Relaxed structures from a DFT study of Mg on Al's site at the threading screw (c-type) dislocation in AlN (P63mc)

They can include metastable forms and reference structures, such as a clean host or a free molecule. Learned potentials proposed many of the starting structures, and made any amorphous part.

The defect in the dipole's cell (Al335MgN336, charge -1), relaxed in r2SCAN:
672
Lattice="17.0646 -18.8737 2.4891 20.2065 18.8737 -2.4891 0 0 9.9566" pbc="T T T"
N 26.641 11.672 -1.415
N 17.359 11.692 -1.313
N 15.807 14.367 -1.289
N 20.45 11.695 -1.194
N 23.549 11.687 -1.23
N 18.893 14.413 -1.083
Al 14.228 9.899 -1.01
N 22 14.4 -1.037
Al 26.669 9.866 -0.875
Al 15.801 7.229 -0.815
Al 25.12 7.172 -0.757
Al 17.344 9.899 -0.754
Al 15.777 12.576 -0.807
N 20.443 17.105 -0.78
Al 23.56 9.879 -0.689
Al 25.115 12.569 -0.67
Al 17.35 4.507 -0.551
Al 18.899 7.195 -0.642
Al 22.01 7.184 -0.622
Al 20.449 9.889 -0.646
Al 18.887 12.593 -0.609
Al 22.002 12.58 -0.565
Al 20.457 4.495 -0.467
Al 23.576 4.477 -0.531
Al 17.316 15.285 -0.49
Al 20.441 15.276 -0.374
Al 18.907 1.808 -0.23
Al 22.016 1.799 -0.226
N 4.914 4.507 -0.1
Al 1.794 0.883 0.1
Al 4.894 0.881 0.1
Al 35.946 0.885 0.14
N 7.981 4.616 0.105
Al 14.12 -0.924 0.205
N 9.333 2.075 0.179
N 32.83 4.513 0.184
Al 26.55 -0.957 0.297
Al 7.938 0.927 0.259
Al 32.796 0.909 0.32
N 31.117 1.797 0.254
N 9.599 7.213 0.41
Al 15.768 -3.582 0.498
Al 25.075 -3.607 0.526
Al 6.453 3.596 0.489
N 11.066 -4.506 0.606
N 11.159 4.507 0.596
N 29.674 4.511 0.65
N 11.158 9.907 0.554
N 29.756 -4.528 0.695
Al 29.594 -1.356 0.677
Al 11.064 1.499 0.676
Al 12.665 -3.532 0.828
Al 7.981 6.353 0.815
N 12.709 7.212 0.769
Al 26.607 -6.336 0.897
Al 31.306 3.605 0.896
Al 9.449 3.772 0.89
N 28.177 7.192 0.868
N 14.256 9.915 0.892
Al 28.081 -3.753 0.968
N 31.372 -1.891 1.006
N 12.873 1.964 1.045
N 26.629 9.873 1.025
N 7.976 -4.494 1.063
N 26.584 4.513 1.087
N 14.282 4.558 1.104
N 15.816 7.218 1.086
N 25.072 7.192 1.14
N 17.356 9.913 1.145
N 15.799 12.634 1.09
Al 11.129 -6.294 1.182
N 9.558 -1.745 1.232
N 28.08 1.834 1.168
Al 11.119 6.31 1.175
N 23.537 9.894 1.212
N 25.089 12.591 1.233
Al 9.569 -9.005 1.317
Al 29.734 -6.291 1.296
N 17.347 4.476 1.349
Al 29.768 6.28 1.276
N 18.899 7.187 1.259
N 21.991 7.182 1.28
Al 12.673 9.01 1.327
N 20.447 9.896 1.255
N 18.903 12.61 1.291
N 21.995 12.599 1.336
N 4.898 -4.482 1.355
N 20.443 4.472 1.435
N 23.537 4.47 1.371
N 17.363 15.321 1.405
Al 9.562 -3.628 1.52
N 6.427 -1.78 1.537
Al 28.163 3.65 1.547
Al 28.217 8.973 1.464
Al 14.219 11.715 1.488
N 20.452 15.301 1.525
Al 8.013 -6.311 1.555
Al 31.287 -3.586 1.617
N 15.771 1.75 1.585
N 25.081 1.761 1.571
Al 12.705 3.684 1.565
Al 26.648 6.3 1.627
Al 14.236 6.35 1.583
Al 15.783 9.018 1.632
N 3.347 -1.774 1.68
N 34.363 -1.739 1.651
N 18.884 1.768 1.672
N 21.992 1.764 1.677
Al 25.099 8.978 1.717
Al 26.649 11.644 1.669
Al 29.6 1.043 1.779
Al 17.334 6.301 1.819
Al 18.887 8.996 1.807
Al 21.997 8.986 1.837
Al 17.326 11.709 1.762
Al 23.55 11.679 1.849
Al 15.744 14.443 1.76
Al 6.465 -3.617 1.924
Al 15.775 3.609 1.92
Al 25.109 3.597 1.945
Al 20.444 6.292 1.914
Al 23.552 6.286 1.854
Al 20.44 11.688 1.882
N 17.302 -0.93 1.994
N 20.419 -0.926 1.981
N 23.513 -0.938 2.008
N 1.802 0.922 2.001
N 4.902 0.927 2.006
N 35.966 0.934 2.035
Al 18.88 14.386 1.997
Al 21.998 14.375 2.04
Al 3.352 -3.606 2.086
N 14.096 -0.976 2.125
N 26.537 -0.949 2.142
N 7.946 0.938 2.123
Al 18.887 3.601 2.077
Al 22 3.595 2.085
Al 7.878 -0.889 2.233
Al 10.668 -0.721 2.207
Al 14.139 0.947 2.192
Al 26.631 0.895 2.215
N 32.827 0.974 2.211
N 18.867 -14.378 2.34
N 18.87 -3.613 2.262
N 21.983 -3.617 2.279
Al 4.889 -0.916 2.346
Al 32.73 -0.943 2.305
N 29.379 -0.649 2.268
Al 17.322 0.911 2.339
Al 23.553 0.904 2.348
Al 20.453 17.068 2.293
N 15.744 -14.375 2.433
N 20.429 -6.298 2.443
N 15.751 -3.619 2.394
N 25.094 -3.628 2.429
Al 1.792 -0.913 2.388
Al 35.938 -0.907 2.386
Al 20.441 0.909 2.368
N 10.971 0.994 2.434
N 6.474 3.62 2.395
N 17.315 -11.689 2.52
N 20.426 -11.68 2.491
N 18.873 -8.991 2.525
N 17.318 -6.301 2.496
N 23.544 -6.305 2.54
N 23.524 -11.644 2.612
N 15.765 -9.003 2.636
N 21.981 -8.979 2.559
N 14.199 -11.679 2.692
N 25.103 -8.987 2.742
N 14.207 -6.341 2.695
N 12.637 -3.683 2.734
Al 15.743 -1.768 2.732
Al 18.87 -1.781 2.667
Al 21.974 -1.784 2.68
Al 3.353 1.779 2.685
N 31.372 3.827 2.749
N 8.026 6.327 2.715
N 26.657 -6.3 2.796
N 28.199 -3.61 2.82
Al 25.053 -1.788 2.794
Al 6.434 1.783 2.783
Al 34.438 1.773 2.813
N 9.555 3.696 2.75
Al 17.313 -15.297 2.885
Al 20.419 -15.297 2.864
N 12.64 -8.996 2.888
Al 20.429 -4.479 2.916
Al 14.203 -15.292 3.047
Al 18.874 -12.599 3.039
N 11.071 -11.684 2.994
Al 17.328 -4.48 2.97
Al 23.533 -4.485 3.002
Al 4.908 4.485 2.976
Al 15.771 -12.598 3.139
Al 21.971 -12.586 3.087
Al 17.332 -9.901 3.149
Al 20.427 -9.888 3.113
Al 18.881 -7.186 3.075
Al 21.977 -7.177 3.103
N 11.082 -6.306 3.083
Al 28.194 -1.72 3.076
Al 9.495 1.849 3.054
N 11.16 6.281 3.076
Al 23.518 -9.865 3.229
N 9.53 -8.994 3.216
Al 15.79 -7.207 3.197
N 29.783 -6.238 3.194
Al 14.242 -4.541 3.18
Al 31.522 2.08 3.232
Al 7.978 4.524 3.235
N 29.739 6.302 3.171
N 12.709 8.978 3.228
Al 14.228 -9.895 3.327
Al 25.081 -7.182 3.283
Al 26.629 -4.479 3.287
Al 12.726 -1.96 3.32
Al 32.94 4.588 3.283
Al 12.669 -12.587 3.378
N 9.422 -3.73 3.389
N 29.738 1.701 3.434
N 28.057 3.778 3.42
N 28.19 8.985 3.364
N 14.262 11.68 3.386
Al 26.637 -9.866 3.482
Al 12.677 -7.207 3.48
N 7.954 -6.335 3.456
N 31.324 -3.395 3.543
N 12.675 3.528 3.464
N 14.251 6.277 3.478
N 26.599 6.336 3.53
Al 9.567 7.198 3.48
N 15.806 8.983 3.531
Al 11.118 -9.904 3.623
Al 28.195 -7.16 3.595
N 25.075 8.993 3.619
Al 11.124 9.897 3.63
N 26.632 11.665 3.57
Al 11.1 -4.519 3.672
Al 11.077 4.5 3.693
Al 29.78 4.476 3.718
N 17.348 6.272 3.719
N 18.902 8.978 3.708
N 21.992 8.983 3.74
N 17.364 11.682 3.66
N 15.84 14.367 3.653
Al 9.564 -7.217 3.839
Al 29.744 -4.41 3.769
N 6.427 -3.581 3.834
N 10.962 -1.378 3.803
N 15.79 3.565 3.812
N 20.443 6.272 3.815
N 23.531 6.275 3.758
N 20.45 11.693 3.784
N 23.544 11.696 3.75
N 25.07 3.58 3.852
Al 12.664 7.198 3.858
Al 28.219 7.186 3.939
N 18.906 14.403 3.9
N 22.006 14.403 3.943
N 3.339 -3.577 3.986
N 18.889 3.573 3.976
N 21.985 3.57 3.985
Al 14.224 9.895 3.969
N 7.903 -0.872 4.08
N 14.135 0.868 4.108
N 26.64 0.906 4.088
Al 26.661 9.866 4.108
Al 7.965 -4.602 4.178
Al 9.286 -2.061 4.212
N 4.882 -0.88 4.246
N 32.9 -0.823 4.222
N 17.318 0.878 4.233
Al 28.082 2.064 4.168
Al 14.204 4.494 4.158
Al 26.611 4.583 4.222
Al 15.778 7.198 4.162
Al 25.091 7.21 4.23
Al 17.338 9.888 4.221
Al 15.789 12.575 4.152
N 20.472 17.108 4.197
N 1.803 -0.88 4.287
N 35.986 -0.868 4.279
N 20.44 0.88 4.268
N 23.55 0.876 4.251
Al 12.48 1.775 4.273
Al 18.887 7.19 4.335
Al 20.443 9.888 4.332
Al 23.549 9.891 4.293
Al 25.114 12.576 4.31
Al 4.898 -4.509 4.433
Al 17.32 4.496 4.424
Al 21.996 7.19 4.358
Al 18.889 12.586 4.371
Al 22 12.584 4.415
Al 20.441 4.494 4.512
Al 23.549 4.493 4.451
Al 17.332 15.28 4.484
N 15.81 -1.823 4.628
N 18.898 -1.81 4.566
N 22.009 -1.81 4.582
Al 31.255 -1.56 4.641
N 3.384 1.808 4.586
Al 15.719 1.805 4.605
Al 20.449 15.278 4.602
Al 6.431 -1.814 4.674
N 25.134 -1.812 4.695
Al 34.41 -1.797 4.701
N 6.518 1.807 4.685
Al 18.877 1.807 4.741
Al 25.129 1.803 4.653
N 34.492 1.834 4.706
N 17.321 -15.262 4.785
N 20.43 -15.264 4.765
N 20.444 -4.498 4.817
Al 3.347 -1.812 4.765
Al 22.006 1.803 4.753
N 14.213 -15.245 4.946
N 18.882 -12.578 4.94
N 17.335 -4.506 4.87
N 23.566 -4.502 4.904
N 9.699 1.855 4.913
N 4.94 4.498 4.879
N 15.77 -12.568 5.039
N 21.989 -12.571 4.989
N 17.333 -9.894 5.05
N 20.438 -9.883 5.015
N 18.887 -7.194 4.976
N 21.997 -7.187 5.004
N 28.312 -1.853 4.975
N 23.546 -9.874 5.129
N 15.792 -7.223 5.096
N 14.268 -4.614 5.076
Al 17.354 -0.882 5.067
Al 20.452 -0.883 5.059
Al 23.564 -0.879 5.092
Al 1.825 0.882 5.082
Al 4.935 0.877 5.09
Al 36.012 0.879 5.132
Al 30.106 1.049 5.107
N 31.642 2.086 5.065
N 8.058 4.514 5.126
Al 17.318 -17.095 5.192
N 14.219 -9.864 5.226
N 25.112 -7.2 5.18
N 26.684 -4.52 5.177
N 12.916 -2.074 5.152
Al 14.311 -0.928 5.23
Al 26.734 -0.92 5.175
Al 8.128 0.921 5.189
N 32.905 4.602 5.184
N 12.679 -12.499 5.271
Al 18.894 -3.577 5.341
Al 32.977 0.918 5.279
Al 18.877 -14.396 5.419
N 26.669 -9.886 5.381
N 12.65 -7.204 5.382
Al 21.998 -3.578 5.355
N 9.611 7.195 5.378
Al 15.783 -14.391 5.512
N 11.091 -9.884 5.522
N 28.234 -7.198 5.491
Al 20.438 -6.276 5.522
Al 15.795 -3.596 5.459
Al 25.104 -3.578 5.513
Al 6.479 3.579 5.484
N 11.154 9.883 5.53
Al 17.337 -11.696 5.599
Al 20.428 -11.688 5.57
Al 18.886 -8.985 5.602
Al 21.979 -8.974 5.639
Al 17.344 -6.285 5.57
Al 23.541 -6.277 5.62
N 11.089 -4.504 5.571
N 11.181 4.502 5.587
N 29.771 4.501 5.625
Al 23.516 -11.668 5.699
Al 15.801 -8.998 5.717
N 9.536 -7.203 5.741
N 29.817 -4.496 5.662
Al 11.186 -1.499 5.653
Al 14.251 -11.657 5.774
Al 25.084 -8.982 5.819
Al 14.268 -6.349 5.787
Al 9.582 3.529 5.811
Al 8.019 6.295 5.786
N 12.706 7.194 5.755
N 28.192 7.189 5.84
Al 26.641 -6.287 5.866
Al 12.8 -3.772 5.863
Al 28.198 -3.539 5.851
Al 31.415 3.662 5.938
N 14.258 9.891 5.869
Al 12.678 -8.997 5.965
N 9.377 -1.962 6.025
N 28.377 1.773 5.997
N 14.273 4.49 6.041
N 26.644 9.889 6.008
Al 11.125 -11.683 6.075
Al 11.128 -6.306 6.148
N 7.965 -4.555 6.083
N 26.673 4.47 6.119
N 15.812 7.194 6.059
N 25.097 7.18 6.13
N 17.362 9.891 6.122
N 15.82 12.58 6.057
N 12.693 1.744 6.207
Al 11.116 6.287 6.165
Al 29.785 6.275 6.227
N 18.905 7.181 6.237
N 20.453 9.892 6.234
N 23.547 9.893 6.193
N 25.101 12.6 6.209
Al 9.572 -9 6.294
Al 29.735 -6.27 6.259
N 4.898 -4.474 6.334
N 17.351 4.478 6.328
N 22.003 7.177 6.26
Al 12.673 8.993 6.306
N 18.906 12.603 6.272
N 22.003 12.6 6.315
N 20.457 4.469 6.414
N 23.567 4.455 6.352
Al 28.227 8.974 6.439
N 17.347 15.31 6.392
Al 9.542 -3.683 6.543
N 31.466 -1.845 6.487
N 15.825 1.777 6.509
Al 28.297 3.54 6.519
Al 12.686 3.625 6.498
Al 14.233 6.306 6.538
Al 14.225 11.685 6.457
N 20.456 15.302 6.502
Al 8.008 -6.348 6.558
Al 31.325 -3.647 6.627
N 34.475 -1.759 6.598
N 6.479 -1.75 6.571
Mg 29.66 -0.858 6.577
N 25.192 1.719 6.558
N 18.909 1.77 6.643
Al 26.684 6.279 6.616
Al 15.783 8.998 6.605
Al 26.673 11.673 6.646
N 3.368 -1.768 6.667
N 22.03 1.76 6.655
Al 25.115 8.979 6.697
Al 17.338 11.68 6.742
Al 17.338 6.299 6.798
Al 23.568 6.276 6.834
Al 18.894 8.988 6.786
Al 22.005 8.983 6.816
Al 23.562 11.682 6.826
Al 15.78 14.343 6.769
Al 6.472 -3.609 6.904
Al 15.784 3.613 6.898
Al 25.152 3.569 6.919
Al 20.452 6.289 6.893
Al 20.447 11.686 6.861
N 17.351 -0.929 6.972
N 20.455 -0.925 6.959
N 23.578 -0.936 6.988
N 1.816 0.925 6.983
N 4.943 0.929 6.985
N 35.965 0.929 7.037
Al 18.883 14.386 6.971
Al 22.006 14.377 7.018
N 17.343 -17.061 7.094
Al 3.358 -3.601 7.069
N 26.779 -1.011 7.099
N 14.306 -0.939 7.095
N 8.151 0.975 7.109
Al 18.899 3.602 7.052
Al 22.019 3.591 7.065
N 18.888 -3.612 7.242
Al 8.11 -0.948 7.176
Al 32.935 -0.897 7.248
Al 11.578 0.724 7.182
Al 14.371 0.888 7.206
Al 26.822 0.888 7.185
N 32.831 0.948 7.163
N 18.885 -14.376 7.32
N 22.001 -3.615 7.255
Al 4.929 -0.912 7.33
Al 17.365 0.913 7.313
Al 20.468 0.91 7.344
Al 23.606 0.905 7.329
Al 20.458 17.067 7.278
N 15.773 -14.361 7.412
N 20.437 -6.299 7.422
N 15.776 -3.621 7.366
N 25.118 -3.625 7.407
N 11.281 -0.992 7.409
Al 1.813 -0.91 7.371
Al 35.982 -0.911 7.38
N 6.494 3.617 7.379
N 17.327 -11.683 7.5
N 20.438 -11.684 7.471
N 18.881 -8.991 7.504
N 21.99 -8.988 7.539
N 17.328 -6.302 7.472
N 23.551 -6.304 7.519
N 23.548 -11.676 7.596
N 15.776 -8.991 7.618
Al 18.902 -1.781 7.649
N 14.224 -11.645 7.675
N 25.106 -8.999 7.717
N 14.224 -6.325 7.689
N 12.694 -3.696 7.723
Al 22.009 -1.782 7.655
Al 25.129 -1.774 7.739
Al 3.371 1.78 7.66
Al 6.503 1.766 7.719
N 9.609 3.681 7.716
N 8.037 6.336 7.678
Al 20.437 -15.297 7.843
N 26.662 -6.326 7.758
N 28.24 -3.643 7.761
Al 15.817 -1.785 7.753
Al 34.381 1.766 7.807
N 31.265 3.527 7.838
Al 17.332 -15.295 7.865
N 12.646 -8.982 7.867
Al 17.343 -4.484 7.946
Al 20.442 -4.479 7.894
Al 14.235 -15.285 8.019
Al 18.883 -12.598 8.02
N 11.092 -11.661 7.977
N 11.087 -6.28 8.05
Al 23.545 -4.48 7.982
Al 12.755 -1.85 8.027
Al 4.916 4.477 7.957
Al 15.782 -12.59 8.119
Al 21.982 -12.596 8.069
Al 17.338 -9.897 8.13
Al 20.433 -9.891 8.093
Al 18.888 -7.186 8.054
Al 21.984 -7.181 8.081
N 29.733 6.245 8.135
N 11.163 6.302 8.067
Al 23.528 -9.886 8.206
N 9.536 -8.976 8.196
Al 15.8 -7.201 8.186
N 29.769 -6.301 8.162
Al 14.271 -4.523 8.208
Al 26.637 -4.517 8.225
N 29.585 0.598 8.183
Al 31.179 1.668 8.24
Al 8.004 4.537 8.164
N 12.711 8.988 8.206
Al 14.237 -9.877 8.312
Al 25.082 -7.195 8.254
Al 28.083 -1.902 8.318
Al 9.52 1.958 8.302
Al 32.865 4.453 8.258
N 28.194 8.963 8.34
Al 12.698 -12.545 8.37
N 9.572 -3.527 8.442
N 28.182 3.45 8.431
N 12.825 3.728 8.367
N 14.291 6.333 8.439
N 14.26 11.68 8.359
Al 26.635 -9.887 8.458
Al 12.681 -7.195 8.454
N 7.994 -6.278 8.453
N 31.343 -3.676 8.511
N 26.646 6.249 8.51
Al 9.567 7.2 8.464
N 15.817 9.001 8.506
Al 11.123 -9.89 8.603
Al 28.183 -7.195 8.574
N 25.094 8.969 8.595
Al 11.122 9.89 8.611
Al 11.171 -4.501 8.668
N 29.744 -0.879 8.722
Al 29.754 4.445 8.721
Al 11.146 4.515 8.653
N 17.361 6.282 8.7
N 23.547 6.259 8.732
N 18.906 8.983 8.688
N 21.999 8.978 8.717
Al 9.581 -7.198 8.83
Al 29.726 -4.524 8.76
N 6.455 -3.566 8.795
N 11.285 1.376 8.781
N 25.09 3.53 8.812
N 15.82 3.579 8.808
N 20.453 6.273 8.793
Al 12.681 7.212 8.825
Al 28.227 7.164 8.925
N 3.354 -3.575 8.968
N 18.908 3.574 8.952
N 22 3.566 8.963
Al 8.043 -4.495 9.137
Al 31.454 -1.881 9.096
N 8.114 -0.868 9.092
N 32.95 -0.812 9.125
N 26.644 0.773 9.1
N 14.345 0.87 9.053
N 4.933 -0.879 9.223
N 17.369 0.878 9.213
N 20.454 0.877 9.243
N 23.553 0.861 9.224
Al 12.962 2.058 9.188
Al 26.68 4.452 9.16
Al 14.283 4.599 9.157
Al 9.769 -1.776 9.256
N 1.812 -0.882 9.269
N 35.981 -0.879 9.28
Al 28.279 1.684 9.261
Al 4.925 -4.498 9.409
N 18.866 -1.811 9.549
N 25.056 -1.854 9.632
Al 6.531 -1.807 9.59
N 21.975 -1.82 9.553
N 3.35 1.809 9.559
N 6.438 1.823 9.615
Al 15.819 1.811 9.645
Al 25.15 1.77 9.627
N 20.437 -15.263 9.742
Al 3.375 -1.809 9.736
N 15.73 -1.81 9.655
Al 34.397 -1.791 9.707
N 34.357 1.82 9.711
N 17.318 -15.262 9.765
N 17.306 -4.501 9.849
N 20.426 -4.501 9.795
N 14.196 -15.269 9.92
N 18.876 -12.579 9.92
N 23.537 -4.517 9.881
N 12.55 -1.858 9.885
N 15.758 -12.579 10.019
N 21.99 -12.577 9.969
N 17.319 -9.891 10.03
N 20.431 -9.886 9.993
N 18.872 -7.193 9.955
N 21.984 -7.193 9.981
Al 20.428 -0.886 10.037
N 23.538 -9.882 10.104
N 15.761 -7.203 10.083
N 26.613 -4.613 10.122
N 14.188 -4.519 10.099
N 27.975 -2.112 10.114
Al 17.314 -0.88 10.056
Al 23.521 -0.894 10.063
Al 17.315 -17.092 10.174
N 14.199 -9.889 10.211
N 25.089 -7.228 10.154
N 12.638 -12.591 10.267
Al 18.875 -3.579 10.319
Al 21.979 -3.583 10.335
Al 18.875 -14.398 10.396
N 26.665 -9.889 10.36
N 12.633 -7.204 10.353
Al 15.762 -14.402 10.487
Al 20.425 -11.691 10.547
N 11.086 -9.904 10.503
N 28.22 -7.212 10.477
Al 20.427 -6.278 10.499
Al 17.324 -11.698 10.576
Al 18.877 -8.987 10.581
Al 21.973 -8.979 10.615
Al 17.327 -6.282 10.553
Al 23.527 -6.288 10.596
Al 23.518 -11.673 10.669
Al 15.779 -8.997 10.696
N 9.539 -7.202 10.727
Al 14.219 -11.699 10.752
Al 25.073 -8.997 10.797
Al 14.225 -6.301 10.76
Al 12.669 -8.999 10.944
Al 11.11 -11.711 11.051
N 17.299 -17.063 12.072
